Relaxed surfaces of CdPbAl3As5 (P1)

Miller indices refer to the conventional cell with roughly a = 5.9 Å, b = 7.2 Å, c = 7.2 Å, alpha = 80.5°, beta = 65.8°, gamma = 65.8°. A slab's termination, or an adsorbate's site, needn't be the most stable one. Unless it was free, the lattice is the bulk crystal's, which may come from another functional.

A (101) slab (9 Al, 15 As, 3 Cd and 3 Pb atoms), relaxed in r2SCAN with the first 12 atoms held:
30
Lattice="7.1834 0 0 -1.2216 7.0941 0 0 0 28.843" pbc="T T F"
Cd 3.605 3.053 11.681
As 6.022 2.104 12.186
Al 4.754 6.785 12.641
As -0.093 5.927 12.807
Al -0.014 3.618 13.755
As 2.336 2.944 14.003
Pb 2.389 0.338 14.722
As 3.705 6.526 14.855
Al 3.605 4.215 15.672
As 5.955 3.548 15.873
Cd 6.018 1.033 16.657
As 1.252 0.084 17.162
As 2.461 4.475 7.345
As 5.64 1.283 7.629
Al 3.583 2.457 8.287
Al 3.677 6.241 8.58
As 0.399 4.874 8.708
Pb -0.094 2.39 9.713
As 2.359 1.322 9.972
Al 1.252 6.061 10.724
As 3.65 5.569 10.895
Al 0.016 4.752 17.566
As 2.347 3.943 17.78
Al 2.464 1.653 18.708
As 4.746 0.738 19.016
As 5.926 4.429 19.69
Al 6.401 2.102 20.071
Pb 3.238 5.234 20.103
Cd -0.13 6.396 20.761
As 1.414 1.775 20.985

A (101) slab (18 Al, 30 As, 6 Cd and 6 Pb atoms), relaxed in r2SCAN with the first 24 atoms held:
60
Lattice="7.1985 0 0 2.4381 14.1584 0 0 0 29.3478" pbc="T T F"
Cd 6.017 5.044 12.186
Cd 7.236 12.123 12.186
As 4.672 2.823 12.691
As 5.891 9.902 12.691
Al 2.301 3.278 13.146
Al 3.52 10.358 13.146
As 1.059 1.121 13.312
As 2.278 8.2 13.312
Al 5.969 1.435 14.259
Al 7.188 8.514 14.259
As 6.125 6.313 14.508
As 7.344 13.392 14.508
Pb 3.548 6.703 15.227
Pb 4.767 13.782 15.227
As 2.224 4.355 15.36
As 3.443 11.435 15.36
Al 7.162 4.847 16.177
Al 8.381 11.926 16.177
As 6.106 2.644 16.378
As 7.325 9.723 16.378
Cd 3.616 3.009 17.162
Cd 4.835 10.088 17.162
As 2.271 0.788 17.667
As 3.49 7.867 17.667
As 8.282 11.548 7.335
As 7.498 5.74 7.917
Cd 9.172 13.806 8.013
As 3.735 3.294 8.137
As 4.733 10.039 8.167
Al 6.253 11.861 8.636
Al 5.242 5.147 8.757
Al 2.608 10.778 9.09
Al 1.501 3.886 9.171
As 8.274 7.786 9.223
As 7.464 1.561 9.502
Pb 4.781 1.831 10.181
Pb 5.926 8.701 10.256
As 5.902 13.567 10.319
As 4.484 6.49 10.546
Al 2.169 6.841 11.237
Al 3.616 14.031 11.156
As 2.529 11.763 11.34
As 1.286 4.613 11.468
Al 7.081 1.197 18.083
Al 8.302 8.277 18.109
As 7.066 6.137 18.313
As 8.394 13.16 18.309
Al 4.748 6.413 19.211
Al 6.114 13.514 19.194
As 4.922 11.384 19.495
As 3.532 4.291 19.551
As 6.99 2.523 20.183
As 8.493 9.296 20.356
Al 5.988 9.463 20.487
Al 4.625 2.428 20.585
Pb 1.037 5.059 20.637
Pb 2.349 11.929 20.607
Cd 1.518 1.036 21.238
As 4.271 7.876 21.164
As 3.913 0.327 21.487

A (111) slab (9 Al, 15 As, 3 Cd and 3 Pb atoms), relaxed in r2SCAN with the first 12 atoms held:
30
Lattice="7.183 0 0 1.1842 7.1005 0 0 0 28.5736" pbc="T T F"
Cd 3.542 3.038 11.42
As 1.06 3.561 12.182
Pb 7.047 1.147 12.42
As 4.53 1.509 13.339
Al 4.689 6.377 13.343
As 2.386 6.683 14.163
Al 1.103 4.605 14.399
As 5.885 4.918 14.977
Al 4.632 2.807 15.431
As 2.337 3.328 16.09
Cd 1.129 1.006 16.392
As 5.831 1.529 17.154
Pb 2.52 3.285 7.08
As 4.644 5.084 7.395
As 6.639 3.809 8.258
Al 5.798 1.661 9
As 3.417 1.627 9.095
Al 3.735 6.457 9.321
As 1.198 6.926 9.917
Al 7 4.87 10.462
As 4.754 5.348 11.209
Pb 5.8 6.234 17.358
Al 2.335 4.259 18.368
As 3.291 6.566 18.356
As 7.105 4.493 19.003
Al 5.673 2.484 19.437
Al 1.913 1.297 19.963
As 3.44 3.109 20.233
Cd 7.582 6.364 20.615
As 7.075 1.565 21.279

A (010) slab (12 Al, 20 As, 4 Cd and 4 Pb atoms), relaxed in r2SCAN with the first 14 atoms held:
40
Lattice="5.8878 0 0 -0.0176 13.146 0 0 0 27.5244" pbc="T T F"
As 1.386 3.517 11.744
As 4.321 10.09 11.744
Pb 3.004 1.404 12.404
Pb 0.051 7.977 12.404
As 4.415 5.835 13.038
As 1.463 12.408 13.038
Al 0.022 4.032 13.762
Al 2.957 10.605 13.762
As 4.468 2.2 14.526
As 1.515 8.772 14.526
Cd 0.001 0.041 15.091
Cd 2.936 6.614 15.091
As 1.385 4.58 15.725
As 4.32 11.153 15.725
As 4.227 8.785 7.589
As 1.988 2.825 7.983
Cd 4.167 6.312 8.091
Cd 2.675 0.413 8.76
Al 0.342 8.99 8.802
As 3.915 4.004 9.115
As 1.487 11.097 9.126
Al 0.183 2.707 9.735
Al 3.115 9.359 9.773
As 1.66 7.368 10.205
As 4.795 0.648 10.324
Al 2.989 5.223 11.087
Al 0.131 11.8 11.089
Al 2.942 2.765 16.397
Al 5.791 9.346 16.389
As 1.745 0.758 17.062
As 4.399 7.348 17.205
Al 0.069 5.407 17.645
Al 3.066 11.911 17.665
As 4.474 3.474 18.188
As 1.062 10.438 18.245
Al 3.107 5.406 18.384
As 5.02 11.674 19.34
Pb 0.24 1.178 19.376
Pb 2.752 8.475 19.565
As 1.284 6.031 19.688

A (001) slab (12 Al, 20 As, 4 Cd and 4 Pb atoms), relaxed in r2SCAN with the first 14 atoms held:
40
Lattice="5.8878 0 0 0.001 13.1045 0 0 0 27.5659" pbc="T T F"
Al 2.954 1.238 11.718
Al 0.011 7.791 11.718
As 1.541 5.953 12.311
As 4.486 12.506 12.311
Pb 0.077 3.829 13.1
Pb 3.022 10.381 13.1
As 1.76 1.826 13.783
As 4.705 8.378 13.783
Cd 2.962 6.511 14.472
Cd 0.018 13.063 14.472
As 4.441 4.456 15.244
As 1.498 11.008 15.244
Al 3.037 2.511 15.776
Al 0.094 9.063 15.776
As 3.933 2.764 7.421
Cd 3.348 0.263 8.304
As 4.654 11.054 8.291
Cd 0.19 5.868 8.358
As 1.957 3.98 8.599
Al 5.8 2.543 9.177
Al 3.36 9.461 9.486
As 4.343 7.17 9.822
As 1.286 0.616 9.928
Al 5.818 11.723 10.354
Al 2.97 5.16 10.51
As 1.391 9.725 10.924
As 4.375 3.212 11.074
As 1.379 7.068 16.355
As 4.35 0.573 16.54
Al 0.095 5.085 17.011
Al 2.985 11.676 17.132
As 4.298 9.638 17.584
As 1.562 3.21 17.698
Al 0.451 0.964 17.866
Al 2.865 7.641 18.195
As 4.782 6.106 18.901
As 1.608 12.318 19.041
Pb 5.825 10.141 19.864
As 0.986 7.116 20.011
Pb 2.576 4.634 20.132

A (232) slab (15 Al, 25 As, 5 Cd and 5 Pb atoms), relaxed in r2SCAN with the first 10 atoms held:
50
Lattice="7.1985 0 0 2.4346 16.961 0 0 0 23.0114" pbc="T T F"
As 4.637 5.955 11.364
Al 7.061 0.059 11.463
Al 4.723 3.472 11.521
Al 2.349 6.938 11.537
As 2.486 9.377 11.479
Cd 7.195 10.24 11.53
As 7.303 12.885 11.516
Pb 4.726 13.704 11.514
As 6.985 2.519 11.566
As 4.668 16.403 11.648
As 4.708 16.19 6.972
As 7.193 2.562 7.131
As 5.094 5.994 7.122
As 2.6 9.641 7.154
As 7.157 13.12 7.318
Al 0.276 0.216 7.848
Al 5.156 3.725 7.844
Cd 2.8 7.069 7.758
Pb 7.393 10.499 7.831
Al 4.937 13.993 7.86
Al 5.868 6.749 9.295
As 3.432 12.721 9.302
Cd 5.859 16.943 9.277
As 3.691 2.629 9.446
Pb 1.142 3.532 9.411
Al 3.483 10.215 9.377
Al 8.337 13.726 9.431
As 8.41 16.162 9.444
As 1.065 6.233 9.549
As 5.739 9.24 9.493
As 8.225 16.115 13.438
As 3.568 2.591 13.517
As 1.258 6.02 13.566
Pb 5.915 6.961 13.597
Al 3.439 10.252 13.604
Al 3.496 0.12 13.686
As 5.833 9.648 13.718
As 3.41 12.724 13.67
Al 8.312 13.61 13.671
Cd 1.034 3.383 13.77
Al 2.649 7.187 15.135
Al 7.554 10.57 15.147
Al 4.929 3.701 15.156
Pb 0.171 0.408 15.278
Cd 5.147 13.906 15.267
As 2.448 9.499 15.742
As 7.471 12.859 15.818
As 4.69 6.039 15.865
As 5.023 16.463 15.897
As 6.98 2.882 16.146

A (013) slab (15 Al, 25 As, 5 Cd and 5 Pb atoms), relaxed in r2SCAN with the first 10 atoms held:
50
Lattice="5.8878 0 0 -0.0074 20.7458 0 0 0 23.0177" pbc="T T F"
As 1.533 10.483 11.424
Al 0.002 12.413 11.443
As 1.395 14.482 11.362
As 1.752 6.101 11.512
Pb 0.069 8.217 11.5
Al 0.032 16.559 11.52
Al 0.077 20.651 11.543
Cd 0.009 4.113 11.574
As 1.394 18.594 11.628
As 1.489 1.918 11.656
As 1.594 18.829 6.942
As 1.517 2.084 7.12
As 1.755 10.12 7.181
As 1.92 14.422 7.163
As 1.572 6.162 7.283
Pb 0.46 16.544 7.743
Al 0.445 0.008 7.81
Cd 0.453 12.308 7.821
Al 0.424 4.143 7.894
Al 0.472 8.247 7.89
Al 2.918 6.244 9.328
As 4.334 8.281 9.284
Al 2.886 10.343 9.329
Pb 3.023 2.021 9.409
As 4.441 4.301 9.376
Al 2.985 14.394 9.396
Cd 2.815 18.596 9.36
As 4.331 12.354 9.513
As 4.603 20.575 9.478
As 4.38 16.457 9.593
As 4.302 20.694 13.417
As 4.641 12.26 13.549
As 4.472 16.688 13.538
Al 2.97 2.029 13.637
Pb 2.994 14.41 13.644
Al 2.906 18.595 13.587
As 4.308 4.073 13.693
Al 2.976 6.148 13.68
As 4.385 8.157 13.724
Cd 2.824 10.312 13.779
Al 0.411 4.208 15.017
Al 0.426 8.233 15.193
Pb 0.446 20.676 15.218
Al 0.491 12.239 15.253
Cd 0.498 16.418 15.324
As 1.608 6.173 15.72
As 1.686 2.236 15.761
As 1.926 18.595 15.87
As 1.711 14.204 16.013
As 1.454 10.206 16.074

A (22-1) slab (15 Al, 25 As, 5 Cd and 5 Pb atoms), relaxed in r2SCAN with the first 10 atoms held:
50
Lattice="7.183 0 0 2.3133 16.9759 0 0 0 23.0297" pbc="T T F"
As 3.566 7.64 11.369
As 5.831 14.504 11.378
As 1.159 0.632 11.52
Pb 1.092 3.374 11.533
Al 5.86 6.812 11.513
Al 3.505 10.081 11.538
Cd 8.312 13.585 11.474
Al 5.874 16.951 11.52
As 5.759 4.354 11.654
As 8.385 10.947 11.661
As 5.935 4.214 6.912
As 8.055 11.04 7.07
As 3.415 7.279 7.154
As 5.793 14.105 7.233
As 0.866 0.899 7.303
Cd 3.149 9.816 7.688
Al 0.736 3.309 7.848
Al 5.568 6.421 7.806
Pb 5.542 16.703 7.848
Al 8.003 13.303 7.9
Cd 4.868 3.507 9.255
As 2.341 4.341 9.337
Al 2.399 6.817 9.318
As 2.386 14.463 9.296
As 7.137 7.416 9.444
Pb 7.047 10.158 9.413
Al 4.666 13.558 9.409
Al 9.469 16.912 9.422
As 4.519 11.109 9.542
As 4.874 0.863 9.605
As 7.105 7.738 13.438
As 4.805 0.834 13.457
As 4.744 10.855 13.548
Cd 2.417 6.853 13.648
Al 7.137 0.077 13.704
Al 4.753 3.276 13.656
Al 7.146 10.183 13.653
Pb 4.685 13.597 13.689
As 2.169 14.565 13.704
As 2.452 4.19 13.771
Al 0.815 3.03 15.138
Al 3.166 9.952 15.158
Al 7.958 13.29 15.193
Pb 5.51 6.586 15.261
Cd 5.534 16.749 15.293
As 8.214 10.936 15.74
As 5.827 3.956 15.814
As 0.854 0.774 15.85
As 5.883 14.207 16.014
As 3.28 7.732 16.111

A (01-1) slab (9 Al, 15 As, 3 Cd and 3 Pb atoms), relaxed in r2SCAN with the first 12 atoms held:
30
Lattice="5.8878 0 0 -0.0093 9.2666 0 0 0 28.2715" pbc="T T F"
Cd 2.935 4.648 11.766
As 4.329 0.207 11.858
Al 0.067 1.925 12.657
As 1.514 6.574 12.894
As 4.678 3.821 13.576
Al 2.956 8.41 13.649
As 1.471 0.931 14.411
Al 5.872 5.7 14.615
As 4.319 7.41 15.424
Pb 2.995 2.893 15.478
Cd 5.879 0.03 16.414
As 1.376 4.855 16.505
As 2.117 4.163 7.5
As 3.924 2.544 8.115
Al 2.784 6.207 8.652
As 1.73 8.433 8.734
Al 0.124 3.672 8.979
Al 2.958 1.039 9.877
As 4.7 5.548 9.911
As 1.39 2.677 10.837
Pb 0.164 7.656 10.795
Al 3.005 6.567 17.281
As 4.45 1.98 17.615
Al 0.025 3.849 18.341
As 1.699 8.369 18.418
Al 2.487 1.315 18.842
As 4.598 5.829 19.044
Pb 5.309 8.397 19.945
Cd 2.844 4.406 20.123
As 1.06 2.652 20.268
